Relaxed structures from a DFT study of Al on Ga's site at the intrinsic stacking fault on (111) in GaAs (F-43m)

They can include metastable forms, forms that only their symmetry keeps from distorting, and reference structures, such as a clean host or a free molecule. Many lattices were held, and may come from another functional. Learned potentials proposed many of the starting structures, and made any amorphous part.

A periodic cell with the fault and a point defect at one site (1 Al, 96 As and 95 Ga atoms), relaxed in r2SCAN:
192
Lattice="12.0318 -6.9465 0 0 13.8931 0 0 0 26.2312" pbc="T T T"
As 6.016 -3.473 2.439
As 10.027 -3.472 2.438
As 0 0.001 2.435
As 4.009 0 2.438
As 8.021 0 2.438
As 2.005 3.474 2.438
As 6.016 3.474 2.438
As 10.026 3.475 2.438
As 0 6.947 2.438
As 4.011 6.947 2.438
As 8.021 6.947 2.438
As 2.004 10.421 2.438
Ga 8.022 -4.63 3.256
Ga 2.004 -1.156 3.259
Ga 6.015 -1.157 3.256
Ga 10.027 -1.157 3.256
Ga 0 2.315 3.258
Ga 4.011 2.316 3.256
Ga 8.022 2.316 3.256
Ga 2.006 5.789 3.256
Ga 6.016 5.789 3.257
Ga 10.027 5.79 3.259
Ga 0 9.262 3.256
Ga 4.01 9.263 3.256
As 8.021 -4.63 5.713
As 2.006 -1.158 5.714
As 6.016 -1.157 5.712
As 10.026 -1.157 5.713
As 0 2.317 5.714
As 4.011 2.316 5.712
As 8.021 2.316 5.712
As 2.006 5.789 5.712
As 6.016 5.79 5.713
As 10.025 5.789 5.714
As 0 9.263 5.712
As 4.011 9.263 5.712
Ga 10.027 -5.788 6.531
Ga 4.011 -2.315 6.531
Ga 8.021 -2.315 6.531
Ga 2.006 1.159 6.53
Ga 6.016 1.159 6.53
Ga 10.027 1.158 6.53
Ga 0.001 4.633 6.531
Ga 4.011 4.632 6.531
Ga 8.021 4.631 6.531
Ga 2.005 8.105 6.53
Ga 6.016 8.105 6.531
Ga 0 11.578 6.531
As 10.026 -5.788 8.986
As 4.011 -2.315 8.986
As 8.021 -2.316 8.986
As 2.006 1.158 8.985
As 6.016 1.158 8.985
As 10.027 1.158 8.985
As 0 4.631 8.986
As 4.011 4.632 8.985
As 8.021 4.631 8.986
As 2.006 8.104 8.985
As 6.016 8.105 8.986
As 0 11.578 8.985
Ga 6.016 -3.473 9.809
Ga 10.027 -3.473 9.81
Ga 0.001 0.001 9.809
Ga 4.011 0.001 9.809
Ga 8.022 0 9.809
Ga 2.006 3.474 9.809
Ga 6.016 3.474 9.809
Ga 10.027 3.473 9.809
Ga 0.001 6.947 9.809
Ga 4.011 6.947 9.81
Ga 8.022 6.947 9.81
Ga 2.006 10.42 9.809
As 6.016 -3.473 12.277
As 10.026 -3.473 12.277
As 0 0 12.276
As 4.01 0 12.277
As 8.021 0 12.277
As 2.006 3.474 12.277
As 6.016 3.473 12.276
As 10.027 3.473 12.277
As 0 6.946 12.276
As 4.011 6.947 12.277
As 8.021 6.947 12.277
As 2.005 10.42 12.277
Ga 10.027 -5.789 13.104
Ga 4.01 -2.315 13.103
Ga 8.021 -2.316 13.103
Ga 2.005 1.158 13.103
Ga 6.016 1.158 13.103
Ga 10.026 1.157 13.103
Ga 0 4.631 13.103
Ga 4.011 4.631 13.103
Ga 8.021 4.631 13.103
Ga 2.005 8.104 13.103
Ga 6.016 8.105 13.103
Ga -0.001 11.578 13.103
As 10.027 -5.788 15.571
As 4.011 -2.315 15.57
As 8.021 -2.315 15.571
As 2.005 1.158 15.57
As 6.016 1.158 15.57
As 10.027 1.158 15.57
As 0 4.632 15.57
As 4.011 4.632 15.57
As 8.021 4.632 15.57
As 2.005 8.105 15.57
As 6.016 8.105 15.571
As 0 11.578 15.57
Ga 6.016 -3.472 16.391
Ga 10.027 -3.473 16.39
Ga 0.001 0.001 16.391
Ga 4.011 0.001 16.39
Ga 8.022 0.001 16.39
Ga 2.006 3.474 16.39
Ga 6.017 3.474 16.391
Ga 10.027 3.474 16.39
Ga 0.001 6.947 16.391
Ga 4.011 6.947 16.39
Ga 8.022 6.947 16.39
Ga 2.006 10.421 16.39
As 6.015 -3.472 18.846
As 10.026 -3.472 18.845
As -0.001 0.001 18.846
As 4.01 0.001 18.845
As 8.021 0 18.845
As 2.005 3.474 18.845
As 6.015 3.474 18.845
As 10.026 3.474 18.845
As 0 6.947 18.845
As 4.01 6.947 18.845
As 8.021 6.947 18.845
As 2.005 10.421 18.845
Ga 8.021 -4.63 19.663
Ga 2.005 -1.157 19.664
Ga 6.015 -1.157 19.663
Ga 10.026 -1.157 19.663
Ga 0 2.317 19.664
Ga 4.01 2.316 19.663
Ga 8.021 2.316 19.663
Ga 2.005 5.79 19.663
Ga 6.016 5.789 19.663
Ga 10.026 5.79 19.664
Ga 0 9.263 19.662
Ga 4.01 9.263 19.664
As 8.019 -4.629 22.119
As 2.004 -1.157 22.12
As 6.015 -1.157 22.12
As 10.026 -1.157 22.12
As -0.001 2.317 22.12
As 4.011 2.316 22.118
As 8.021 2.316 22.119
As 2.005 5.79 22.119
As 6.015 5.79 22.12
As 10.025 5.789 22.12
As 0 9.263 22.118
As 4.01 9.263 22.12
Ga 10.024 -5.786 22.937
Ga 4.01 -2.314 22.938
Ga 8.021 -2.314 22.939
Ga 2.006 1.16 22.937
Ga 6.016 1.159 22.938
Ga 10.027 1.159 22.938
Ga 0 4.633 22.938
Ga 4.01 4.632 22.938
Ga 8.02 4.631 22.939
Ga 2.005 8.105 22.938
Ga 6.016 8.105 22.939
Ga -0.001 11.577 22.938
As 10.028 -5.789 25.394
As 4.01 -2.315 25.394
As 8.02 -2.314 25.395
As 2.003 1.158 25.394
As 6.015 1.159 25.394
As 10.026 1.157 25.394
As -0.001 4.631 25.395
As 4.011 4.633 25.394
As 8.021 4.632 25.395
As 2.005 8.105 25.394
As 6.015 8.105 25.395
As -0.001 11.581 25.395
Ga 6.015 -3.472 26.214
Ga 10.024 -3.472 26.213
Al 0.001 0.001 26.213
Ga 4.011 0.002 26.212
Ga 8.02 0.001 26.213
Ga 2.007 3.475 26.213
Ga 6.016 3.474 26.213
Ga 10.027 3.472 26.212
Ga 0 6.947 26.213
Ga 4.01 6.948 26.213
Ga 8.021 6.949 26.212
Ga 2.004 10.419 26.213
